Relaxed structures from a DFT study of these cases:
- (cyclopentadienyl)tris(dimethylamido)hafnium adsorbed on a full inhibitor layer of methanesulfonic acid (bound by MeSO3H → CH3SO3* + ½ H2; 5.4 per nm²) on bare Cu(111)
- the reaction HfCp(NMe2)3 → Hf(C5H5)(NMe2)2* + NMe2* (HfCp(NMe2)3 = (cyclopentadienyl)tris(dimethylamido)hafnium) at a full inhibitor layer of methanesulfonic acid (bound by MeSO3H → CH3SO3* + ½ H2; 5.4 per nm²) on bare Cu(111)
- the reaction HfCp(NMe2)3 → C11H22HfN3* + H* (by C-H scission; HfCp(NMe2)3 = (cyclopentadienyl)tris(dimethylamido)hafnium) at a full inhibitor layer of methanesulfonic acid (bound by MeSO3H → CH3SO3* + ½ H2; 5.4 per nm²) on bare Cu(111)
- the reaction [CH3O3S]* + HfCp(NMe2)3 → NMe2* + [CH3O3S]Hf(C5H5)(NMe2)2 (HfCp(NMe2)3 = (cyclopentadienyl)tris(dimethylamido)hafnium) at a full inhibitor layer of methanesulfonic acid (bound by MeSO3H → CH3SO3* + ½ H2; 5.4 per nm²) on bare Cu(111)
- (cyclopentadienyl)tris(dimethylamido)hafnium adsorbed on a full inhibitor layer of methanesulfonic acid (bound by MeSO3H → CH3SO3* + ½ H2; 5.4 per nm²), less one molecule per cell, on bare Cu(111)
- the reaction HfCp(NMe2)3 → C11H22HfN3* + H* (by C-H scission; HfCp(NMe2)3 = (cyclopentadienyl)tris(dimethylamido)hafnium) at a full inhibitor layer of methanesulfonic acid (bound by MeSO3H → CH3SO3* + ½ H2; 5.4 per nm²), less one molecule per cell, on bare Cu(111)
- the reaction [CH3O3S]* + HfCp(NMe2)3 → NMe2* + [CH3O3S]Hf(C5H5)(NMe2)2* (HfCp(NMe2)3 = (cyclopentadienyl)tris(dimethylamido)hafnium) at a full inhibitor layer of methanesulfonic acid (bound by MeSO3H → CH3SO3* + ½ H2; 5.4 per nm²), less one molecule per cell, on bare Cu(111)
- the reaction HfCp(NMe2)3 → Hf(C5H5)(NMe2)2* + NMe2* (HfCp(NMe2)3 = (cyclopentadienyl)tris(dimethylamido)hafnium) at a full inhibitor layer of methanesulfonic acid (bound by MeSO3H → CH3SO3* + ½ H2; 5.4 per nm²), less one molecule per cell, on bare Cu(111)

They can include metastable forms and reference structures, such as a clean host or a free molecule. Learned potentials proposed many of the starting structures, and made any amorphous part.

A slab (C18Cu108H44HfN3O21S7), relaxed in r2SCAN+rVV10 with the first 54 atoms held:
202
Lattice="13.0813 0 0 -6.5407 11.3288 0 0 0 30" pbc="T T F"
Cu 2.907 0 6
Cu 7.267 0 6
Cu 11.628 0 6
Cu 0.727 1.259 6
Cu 5.087 1.259 6
Cu 9.448 1.259 6
Cu -1.454 2.518 6
Cu 2.907 2.518 6
Cu 7.267 2.518 6
Cu 0.727 3.776 6
Cu 5.087 3.776 6
Cu 9.448 3.776 6
Cu -1.454 5.035 6
Cu 2.907 5.035 6
Cu 7.267 5.035 6
Cu -3.634 6.294 6
Cu 0.727 6.294 6
Cu 5.087 6.294 6
Cu -1.454 7.553 6
Cu 2.907 7.553 6
Cu 7.267 7.553 6
Cu -3.634 8.811 6
Cu 0.727 8.811 6
Cu 5.087 8.811 6
Cu -5.814 10.07 6
Cu -1.453 10.07 6
Cu 2.907 10.07 6
Cu 1.454 0 8.056
Cu 5.814 0 8.056
Cu 10.174 0 8.056
Cu -0.727 1.259 8.056
Cu 3.634 1.259 8.056
Cu 7.994 1.259 8.056
Cu 1.454 2.518 8.056
Cu 5.814 2.518 8.056
Cu 10.174 2.518 8.056
Cu -0.727 3.776 8.056
Cu 3.634 3.776 8.056
Cu 7.994 3.776 8.056
Cu -2.907 5.035 8.056
Cu 1.454 5.035 8.056
Cu 5.814 5.035 8.056
Cu -0.727 6.294 8.056
Cu 3.634 6.294 8.056
Cu 7.994 6.294 8.056
Cu -2.907 7.553 8.056
Cu 1.454 7.553 8.056
Cu 5.814 7.553 8.056
Cu -5.087 8.811 8.056
Cu -0.727 8.811 8.056
Cu 3.634 8.811 8.056
Cu -2.907 10.07 8.056
Cu 1.454 10.07 8.056
Cu 5.814 10.07 8.056
Cu 2.168 1.25 10.121
Cu 6.513 1.244 10.115
Cu 10.912 1.249 10.103
Cu -0.004 2.501 10.137
Cu 4.349 2.51 10.127
Cu 8.705 2.494 10.076
Cu -2.172 3.765 10.11
Cu 2.168 3.763 10.107
Cu 6.531 3.765 10.122
Cu -0.011 5.007 10.141
Cu 4.345 5.018 10.143
Cu 8.709 5.021 10.077
Cu -2.162 6.276 10.104
Cu 2.17 6.269 10.129
Cu 6.524 6.259 10.109
Cu -0.009 7.528 10.093
Cu 4.348 7.51 10.091
Cu -4.359 7.552 10.085
Cu -2.191 8.793 10.082
Cu 2.192 8.786 10.103
Cu 6.527 8.8 10.074
Cu -4.389 10.058 10.101
Cu 0.009 10.079 10.085
Cu 4.324 10.07 10.108
Cu -2.204 11.323 10.077
Cu 2.164 11.301 10.125
Cu 6.525 11.304 10.132
Cu 5.062 8.78 12.033
Cu -1.431 10.067 12.033
Cu 0.746 1.199 12.14
Cu 5.026 1.225 12.137
Cu 9.438 1.265 12.073
Cu 7.283 2.486 12.119
Cu 5.11 3.742 12.147
Cu 9.428 3.74 12.074
Cu 0.707 6.296 12.123
Cu 9.44 6.292 12.059
Cu 2.9 7.53 12.131
Cu 7.274 7.526 12.068
Cu -1.482 7.597 12.138
Cu -3.636 8.785 12.117
Cu 0.702 8.822 12.055
Cu -3.654 11.275 12.112
Cu 5.023 11.274 12.146
Cu 2.891 2.481 12.153
Cu 11.595 2.523 12.161
Cu 0.702 3.757 12.173
Cu -1.524 5.014 12.189
Cu 2.912 5.012 12.173
Cu 7.349 5.015 12.163
Cu 5.105 6.304 12.172
Cu 7.208 9.999 12.162
Cu 2.863 10.058 12.208
Cu 0.712 11.326 12.19
O 2.197 3.753 13.752
O -3.479 9.75 13.976
O 7.23 0.844 14.09
O 4.806 0.945 14.111
O 0.558 6.281 14.112
O 2.973 7.548 14.082
O 11.57 0.024 14.185
O 0.681 1.109 14.168
O -1.35 2.45 14.192
O 5.233 3.858 14.165
O 5.386 6.303 14.243
O -1.44 7.675 14.216
O 7.21 9.404 14.164
O 2.579 9.943 14.206
O 7.409 4.956 14.277
O -1.657 5.257 14.282
S 12.359 1.191 14.63
S -0.807 6.405 14.648
S 5.984 5.027 14.666
H -0.682 9.752 14.736
H 8.789 7.139 14.763
S -4.602 9.488 14.931
S 6.017 0.762 14.959
S 2.797 8.699 14.993
H 5.144 8.97 15.096
H 9.808 2.894 15.236
S 2.103 3.902 15.305
H 2.473 1.58 15.558
H 8.082 2.882 15.594
C -4.342 7.864 15.576
C -0.624 10.45 15.57
H 3.974 2.547 15.71
O 0.717 3.814 15.704
O 2.831 5.071 15.727
C 4.343 8.865 15.824
C 2.921 2.487 15.955
C 9.064 2.615 15.991
O 1.788 8.502 16.003
O -4.624 10.398 16.045
H 9.082 1.529 16.11
O 6.067 1.649 16.095
H -3.413 7.876 16.141
H 7.893 7.649 16.227
H 0.266 10.245 16.16
H -1.535 10.395 16.166
H 10.22 4.936 16.318
C 12.384 1.143 16.378
C 5.878 4.945 16.414
C -0.625 6.494 16.388
H 4.466 7.96 16.418
H 4.286 9.748 16.456
H 0.09 7.297 16.567
H 12.9 0.224 16.654
H 11.355 1.168 16.741
H -0.144 2.021 16.704
H 6.35 4.013 16.726
H 4.814 4.962 16.65
H 8.524 5.17 16.717
H -0.22 5.537 16.707
H 6.392 5.811 16.826
H -1.595 6.693 16.835
H 2.774 2.545 17.035
C 9.457 4.712 17.073
N 9.342 3.281 17.25
H 2.307 10.505 17.464
H 7.719 0.442 17.942
H -1.22 3.68 17.962
H 9.743 5.204 18.011
C 1.978 11.119 18.312
H 4.538 10.399 18.61
H 6.191 2.572 18.671
N 9.608 0.569 18.868
C -0.912 3.713 19.007
Hf 9.319 2.567 19.148
H 0.01 3.12 19.107
H 1.539 10.431 19.053
H 7.264 4.994 19.165
H -0.647 4.753 19.258
C 4.122 11.058 19.387
C 6.824 2.833 19.508
H 11.476 0.341 19.78
C 7.396 4.105 19.764
N 11.12 3.208 19.878
H 3.762 10.401 20.194
C 7.256 1.952 20.524
H 7.001 0.907 20.607
C 8.182 4.006 20.935
C -1.536 3.296 21.259
H -0.62 2.71 21.43
C 8.096 2.673 21.404
H 8.757 4.801 21.384
H -1.309 4.334 21.55
H 10.781 2.915 21.935
H 8.578 2.273 22.284

A slab (C18Cu108H44HfN3O21S7), relaxed in r2SCAN+rVV10 with the first 54 atoms held:
202
Lattice="13.0813 0 0 -6.5407 11.3288 0 0 0 30" pbc="T T F"
Cu 2.907 0 6
Cu 7.267 0 6
Cu 11.628 0 6
Cu 0.727 1.259 6
Cu 5.087 1.259 6
Cu 9.448 1.259 6
Cu -1.454 2.518 6
Cu 2.907 2.518 6
Cu 7.267 2.518 6
Cu 0.727 3.776 6
Cu 5.087 3.776 6
Cu 9.448 3.776 6
Cu -1.454 5.035 6
Cu 2.907 5.035 6
Cu 7.267 5.035 6
Cu -3.634 6.294 6
Cu 0.727 6.294 6
Cu 5.087 6.294 6
Cu -1.454 7.553 6
Cu 2.907 7.553 6
Cu 7.267 7.553 6
Cu -3.634 8.811 6
Cu 0.727 8.811 6
Cu 5.087 8.811 6
Cu -5.814 10.07 6
Cu -1.453 10.07 6
Cu 2.907 10.07 6
Cu 1.454 0 8.056
Cu 5.814 0 8.056
Cu 10.174 0 8.056
Cu -0.727 1.259 8.056
Cu 3.634 1.259 8.056
Cu 7.994 1.259 8.056
Cu 1.454 2.518 8.056
Cu 5.814 2.518 8.056
Cu 10.174 2.518 8.056
Cu -0.727 3.776 8.056
Cu 3.634 3.776 8.056
Cu 7.994 3.776 8.056
Cu -2.907 5.035 8.056
Cu 1.454 5.035 8.056
Cu 5.814 5.035 8.056
Cu -0.727 6.294 8.056
Cu 3.634 6.294 8.056
Cu 7.994 6.294 8.056
Cu -2.907 7.553 8.056
Cu 1.454 7.553 8.056
Cu 5.814 7.553 8.056
Cu -5.087 8.811 8.056
Cu -0.727 8.811 8.056
Cu 3.634 8.811 8.056
Cu -2.907 10.07 8.056
Cu 1.454 10.07 8.056
Cu 5.814 10.07 8.056
Cu 2.158 1.243 10.128
Cu 6.508 1.239 10.105
Cu 10.911 1.242 10.104
Cu -0.011 2.497 10.136
Cu 4.343 2.507 10.125
Cu 8.699 2.484 10.075
Cu 2.163 3.758 10.104
Cu 6.528 3.753 10.124
Cu 10.906 3.759 10.103
Cu -0.014 5.004 10.137
Cu 4.343 5.012 10.143
Cu 8.708 5.015 10.07
Cu -2.167 6.272 10.1
Cu 2.164 6.262 10.126
Cu 6.521 6.252 10.104
Cu -0.014 7.521 10.093
Cu 4.346 7.503 10.091
Cu 8.717 7.547 10.081
Cu -2.197 8.789 10.079
Cu 2.189 8.778 10.103
Cu 6.522 8.795 10.073
Cu -4.395 10.054 10.099
Cu 0.003 10.068 10.077
Cu 4.322 10.062 10.112
Cu -2.214 11.319 10.078
Cu 2.168 11.29 10.112
Cu 6.519 11.3 10.136
Cu 5.059 8.771 12.039
Cu -1.438 10.063 12.031
Cu 5.019 1.219 12.126
Cu 9.441 1.247 12.065
Cu 7.279 2.47 12.127
Cu 9.422 3.734 12.06
Cu 7.347 5.006 12.144
Cu 0.698 6.29 12.131
Cu 9.434 6.292 12.057
Cu 2.897 7.515 12.126
Cu 7.271 7.522 12.063
Cu -1.491 7.597 12.135
Cu -3.646 8.782 12.113
Cu 0.697 8.811 12.057
Cu -3.669 11.274 12.123
Cu 0.713 11.301 12.143
Cu 0.72 1.206 12.154
Cu 2.881 2.475 12.152
Cu 11.579 2.523 12.167
Cu 5.103 3.739 12.155
Cu 0.697 3.755 12.168
Cu -1.529 5.011 12.176
Cu 2.908 5.005 12.172
Cu 5.108 6.296 12.177
Cu 2.862 10.038 12.218
Cu 7.198 9.997 12.161
Cu 5.016 11.264 12.164
O 2.218 3.769 13.755
O 7.35 0.966 13.993
O -3.478 9.846 13.967
O 4.919 1.032 14.116
O 0.517 6.27 14.127
O 2.967 7.483 14.075
O 11.529 0.022 14.224
O 0.58 1.215 14.169
O 11.552 2.452 14.229
O 5.252 3.879 14.177
O 7.464 4.908 14.24
O -1.716 5.273 14.245
O -1.46 7.693 14.222
O 7.21 9.497 14.175
O 2.561 9.876 14.225
O 5.477 6.314 14.254
S -0.856 6.404 14.64
S 12.261 1.231 14.651
S 6.05 5.021 14.664
H -0.566 9.863 14.672
H 8.792 7.236 14.767
S 6.165 0.867 14.908
S -4.597 9.585 14.93
S 2.783 8.623 15
H 5.12 8.949 15.102
S 2.129 3.903 15.309
H 2.472 1.572 15.516
C -0.446 10.549 15.511
C -4.331 7.963 15.578
H 3.984 2.524 15.69
O 0.74 3.828 15.705
O 2.876 5.052 15.75
C 4.331 8.769 15.83
C 2.929 2.466 15.934
O 6.268 1.763 16.032
H 9.143 4.32 15.962
O 1.77 8.412 16.004
H 0.47 10.315 16.046
O -4.615 10.499 16.04
H -3.397 7.978 16.135
H 7.909 7.754 16.237
H -1.323 10.497 16.157
H 9.466 2.628 16.322
H 4.482 7.822 16.346
C 12.344 1.203 16.398
C 6.016 4.945 16.415
C -0.733 6.442 16.384
H 4.262 9.595 16.534
H 10.731 3.843 16.562
H -0.094 7.29 16.628
H -0.176 0.308 16.665
H -0.204 2.106 16.692
C 9.653 3.648 16.665
H 6.526 4.03 16.713
H 4.964 4.946 16.701
H -0.268 5.505 16.681
H 2.876 11.312 16.682
H 11.331 1.196 16.801
H 6.535 5.823 16.794
H -1.738 6.539 16.789
H 2.78 2.499 17.013
H 7.996 0.783 17.324
C 8.829 0.128 17.603
H 8.671 5.868 17.736
H 1.874 10.475 17.88
N 9.183 3.832 18.024
H 5.964 2.027 18.325
C 9.231 5.216 18.428
H -2.818 5.601 18.464
H 4.773 10.806 18.466
N 9.605 0.712 18.679
H -1.567 3.13 19.165
C 4.039 11.124 19.221
C 6.36 2.164 19.322
H 8.81 5.354 19.429
Hf 8.843 2.424 19.474
H 6.338 4.379 19.567
H 3.564 10.207 19.606
H 6.775 0.078 19.983
H 11.126 0.264 20.041
C 6.562 3.405 19.976
C 6.79 1.137 20.196
C -1.519 3.188 20.257
H -1.187 4.203 20.524
H -0.738 2.49 20.593
N 10.273 2.871 20.856
C 7.132 3.146 21.241
C 7.275 1.741 21.377
H 7.418 3.887 21.972
H 7.686 1.221 22.229
C 10.356 2.969 22.293
H 10.655 3.98 22.612
H 11.108 2.275 22.699
H 9.402 2.736 22.761

A slab (C7Cu108H21O21S7), relaxed in r2SCAN+rVV10 with the first 54 atoms held:
164
Lattice="13.0813 0 0 -6.5407 11.3288 0 0 0 25" pbc="T T F"
Cu 2.907 0 6
Cu 7.267 0 6
Cu 11.628 0 6
Cu 0.727 1.259 6
Cu 5.087 1.259 6
Cu 9.448 1.259 6
Cu -1.454 2.518 6
Cu 2.907 2.518 6
Cu 7.267 2.518 6
Cu 0.727 3.776 6
Cu 5.087 3.776 6
Cu 9.448 3.776 6
Cu -1.454 5.035 6
Cu 2.907 5.035 6
Cu 7.267 5.035 6
Cu -3.634 6.294 6
Cu 0.727 6.294 6
Cu 5.087 6.294 6
Cu -1.454 7.553 6
Cu 2.907 7.553 6
Cu 7.267 7.553 6
Cu -3.634 8.811 6
Cu 0.727 8.811 6
Cu 5.087 8.811 6
Cu -5.814 10.07 6
Cu -1.453 10.07 6
Cu 2.907 10.07 6
Cu 1.454 0 8.056
Cu 5.814 0 8.056
Cu 10.174 0 8.056
Cu -0.727 1.259 8.056
Cu 3.634 1.259 8.056
Cu 7.994 1.259 8.056
Cu 1.454 2.518 8.056
Cu 5.814 2.518 8.056
Cu 10.174 2.518 8.056
Cu -0.727 3.776 8.056
Cu 3.634 3.776 8.056
Cu 7.994 3.776 8.056
Cu -2.907 5.035 8.056
Cu 1.454 5.035 8.056
Cu 5.814 5.035 8.056
Cu -0.727 6.294 8.056
Cu 3.634 6.294 8.056
Cu 7.994 6.294 8.056
Cu -2.907 7.553 8.056
Cu 1.454 7.553 8.056
Cu 5.814 7.553 8.056
Cu -5.087 8.811 8.056
Cu -0.727 8.811 8.056
Cu 3.634 8.811 8.056
Cu -2.907 10.07 8.056
Cu 1.454 10.07 8.056
Cu 5.814 10.07 8.056
Cu 2.165 1.25 10.132
Cu 6.513 1.247 10.109
Cu 10.914 1.25 10.099
Cu -0.005 2.504 10.138
Cu 4.349 2.513 10.134
Cu 8.701 2.492 10.077
Cu -2.171 3.767 10.102
Cu 2.169 3.764 10.107
Cu 6.534 3.759 10.132
Cu -0.009 5.01 10.142
Cu 4.347 5.019 10.146
Cu 8.712 5.024 10.072
Cu -2.162 6.281 10.102
Cu 2.168 6.268 10.133
Cu 6.526 6.259 10.107
Cu -0.009 7.526 10.097
Cu 4.349 7.508 10.092
Cu -4.36 7.555 10.085
Cu -2.192 8.796 10.083
Cu 2.193 8.783 10.104
Cu 6.528 8.8 10.074
Cu -4.389 10.062 10.101
Cu 0.007 10.075 10.08
Cu 4.325 10.067 10.107
Cu -2.207 11.327 10.084
Cu 2.172 11.297 10.112
Cu 6.526 11.308 10.134
Cu 5.062 8.778 12.034
Cu -1.431 10.071 12.037
Cu 5.025 1.226 12.143
Cu 9.449 1.253 12.06
Cu 7.285 2.477 12.14
Cu 9.428 3.743 12.056
Cu 0.704 6.298 12.139
Cu 9.441 6.301 12.058
Cu 2.902 7.52 12.134
Cu 7.278 7.529 12.068
Cu -1.484 7.607 12.145
Cu -3.638 8.792 12.118
Cu 0.701 8.816 12.057
Cu -3.662 11.282 12.129
Cu 0.717 11.306 12.141
Cu 5.021 11.268 12.144
Cu 0.726 1.211 12.153
Cu 2.888 2.479 12.158
Cu 11.585 2.531 12.157
Cu 5.109 3.75 12.157
Cu 0.7 3.762 12.171
Cu -1.525 5.02 12.175
Cu 2.914 5.013 12.173
Cu 7.356 5.011 12.153
Cu 5.115 6.307 12.174
Cu 2.865 10.043 12.213
Cu 7.203 10.004 12.158
O 2.209 3.765 13.746
O 7.4 1.031 13.954
O -3.489 9.862 13.967
O 4.979 1.039 14.139
O 0.518 6.258 14.138
O 2.998 7.503 14.088
O 11.522 0.014 14.191
O 0.569 1.21 14.177
O 11.538 2.445 14.215
O 5.227 3.932 14.171
O -1.726 5.283 14.237
O 5.516 6.36 14.236
O -1.441 7.703 14.241
O 7.205 9.467 14.169
O 2.528 9.885 14.213
O 7.466 4.901 14.265
S 12.244 1.223 14.633
S -0.856 6.402 14.647
S 6.05 5.054 14.664
H 8.825 7.241 14.775
H -0.373 9.912 14.768
S 6.243 0.937 14.913
S -4.606 9.584 14.928
S 2.76 8.642 15.002
H 5.089 9.028 15.168
S 2.12 3.888 15.302
H 2.499 1.562 15.491
C -4.302 7.972 15.583
C -0.308 10.641 15.576
H 3.998 2.535 15.665
O 0.733 3.787 15.699
O 2.844 5.049 15.748
C 2.946 2.46 15.912
C 4.28 8.846 15.873
O 6.356 1.865 16.005
O 1.733 8.411 15.985
O -4.647 10.501 16.035
H -3.359 8.013 16.122
H 0.601 10.483 16.147
H -1.195 10.58 16.207
H 7.952 7.751 16.256
C 12.273 1.182 16.383
C 5.969 4.994 16.413
C -0.747 6.402 16.394
H 4.438 7.918 16.421
H 4.163 9.687 16.553
H 12.847 0.301 16.669
H 11.241 1.131 16.725
H -0.32 2.098 16.708
H 6.363 4.025 16.714
H 4.916 5.098 16.672
H -0.272 5.461 16.667
H -0.121 7.249 16.668
H 6.567 5.813 16.806
H -1.755 6.475 16.796
H 2.8 2.482 16.993

A slab (C7Cu108H21O21S7), relaxed in r2SCAN+rVV10 with the first 54 atoms held:
164
Lattice="13.0813 0 0 -6.5407 11.3288 0 0 0 25" pbc="T T F"
Cu 2.907 0 6
Cu 7.267 0 6
Cu 11.628 0 6
Cu 0.727 1.259 6
Cu 5.087 1.259 6
Cu 9.448 1.259 6
Cu -1.454 2.518 6
Cu 2.907 2.518 6
Cu 7.267 2.518 6
Cu 0.727 3.776 6
Cu 5.087 3.776 6
Cu 9.448 3.776 6
Cu -1.454 5.035 6
Cu 2.907 5.035 6
Cu 7.267 5.035 6
Cu -3.634 6.294 6
Cu 0.727 6.294 6
Cu 5.087 6.294 6
Cu -1.454 7.553 6
Cu 2.907 7.553 6
Cu 7.267 7.553 6
Cu -3.634 8.811 6
Cu 0.727 8.811 6
Cu 5.087 8.811 6
Cu -5.814 10.07 6
Cu -1.453 10.07 6
Cu 2.907 10.07 6
Cu 1.454 0 8.056
Cu 5.814 0 8.056
Cu 10.174 0 8.056
Cu -0.727 1.259 8.056
Cu 3.634 1.259 8.056
Cu 7.994 1.259 8.056
Cu 1.454 2.518 8.056
Cu 5.814 2.518 8.056
Cu 10.174 2.518 8.056
Cu -0.727 3.776 8.056
Cu 3.634 3.776 8.056
Cu 7.994 3.776 8.056
Cu -2.907 5.035 8.056
Cu 1.454 5.035 8.056
Cu 5.814 5.035 8.056
Cu -0.727 6.294 8.056
Cu 3.634 6.294 8.056
Cu 7.994 6.294 8.056
Cu -2.907 7.553 8.056
Cu 1.454 7.553 8.056
Cu 5.814 7.553 8.056
Cu -5.087 8.811 8.056
Cu -0.727 8.811 8.056
Cu 3.634 8.811 8.056
Cu -2.907 10.07 8.056
Cu 1.454 10.07 8.056
Cu 5.814 10.07 8.056
Cu 2.164 1.249 10.132
Cu 6.512 1.247 10.109
Cu 10.914 1.249 10.1
Cu -0.006 2.504 10.139
Cu 4.348 2.512 10.133
Cu 8.701 2.491 10.077
Cu -2.172 3.767 10.102
Cu 2.168 3.763 10.107
Cu 6.533 3.758 10.131
Cu -0.01 5.01 10.143
Cu 4.346 5.018 10.145
Cu 8.711 5.023 10.072
Cu -2.162 6.28 10.102
Cu 2.167 6.268 10.132
Cu 6.526 6.258 10.106
Cu -0.01 7.526 10.097
Cu 4.348 7.508 10.092
Cu -4.36 7.554 10.085
Cu -2.193 8.795 10.084
Cu 2.192 8.782 10.104
Cu 6.527 8.799 10.074
Cu -4.389 10.061 10.101
Cu 0.006 10.074 10.08
Cu 4.325 10.066 10.107
Cu -2.207 11.327 10.084
Cu 2.172 11.296 10.112
Cu 6.525 11.307 10.134
Cu 5.062 8.777 12.034
Cu -1.432 10.071 12.037
Cu 5.024 1.226 12.142
Cu 9.448 1.252 12.061
Cu 7.284 2.476 12.14
Cu 9.428 3.742 12.057
Cu 0.703 6.298 12.139
Cu 9.44 6.3 12.058
Cu 2.902 7.52 12.134
Cu 7.277 7.528 12.068
Cu -1.485 7.607 12.145
Cu -3.639 8.791 12.118
Cu 0.701 8.817 12.058
Cu -3.663 11.281 12.128
Cu 0.717 11.305 12.14
Cu 5.021 11.267 12.145
Cu 0.726 1.211 12.153
Cu 2.887 2.479 12.157
Cu 11.584 2.53 12.158
Cu 5.108 3.749 12.156
Cu 0.699 3.762 12.173
Cu -1.526 5.019 12.176
Cu 2.913 5.013 12.173
Cu 7.355 5.01 12.152
Cu 5.115 6.305 12.174
Cu 2.865 10.042 12.212
Cu 7.203 10.003 12.157
O 2.208 3.764 13.745
O 7.394 1.023 13.956
O -3.489 9.857 13.969
O 4.973 1.04 14.137
O 0.516 6.26 14.137
O 2.995 7.504 14.087
O 11.525 0.012 14.192
O 0.57 1.211 14.175
O 11.537 2.443 14.216
O 5.222 3.932 14.17
O -1.726 5.282 14.238
O 5.517 6.36 14.237
O -1.446 7.702 14.24
O 7.204 9.469 14.165
O 2.534 9.887 14.211
O 7.464 4.895 14.263
S 12.246 1.222 14.633
S -0.858 6.402 14.647
S 6.049 5.051 14.663
H 8.819 7.238 14.771
H -0.385 9.908 14.768
S 6.236 0.933 14.913
S -4.608 9.581 14.927
S 2.761 8.644 15.001
H 5.091 9.022 15.168
S 2.117 3.888 15.301
H 2.487 1.562 15.497
C -4.312 7.967 15.581
C -0.323 10.636 15.577
H 3.991 2.529 15.665
O 0.729 3.791 15.696
O 2.844 5.048 15.746
C 2.938 2.459 15.915
C 4.282 8.841 15.873
O 6.35 1.861 16.005
O 1.732 8.416 15.983
O -4.65 10.497 16.035
H -3.373 8.003 16.127
H 7.936 7.746 16.247
H 0.583 10.476 16.153
H -1.215 10.578 16.201
C 12.28 1.18 16.383
C 5.97 4.989 16.412
C -0.747 6.405 16.394
H 4.438 7.912 16.418
H 4.168 9.682 16.555
H 12.857 0.301 16.666
H 11.25 1.126 16.73
H -0.314 2.097 16.706
H 6.348 4.013 16.709
H 4.918 5.109 16.673
H -0.267 5.468 16.668
H -0.126 7.256 16.666
H 6.582 5.796 16.806
H -1.755 6.473 16.797
H 2.795 2.486 16.995
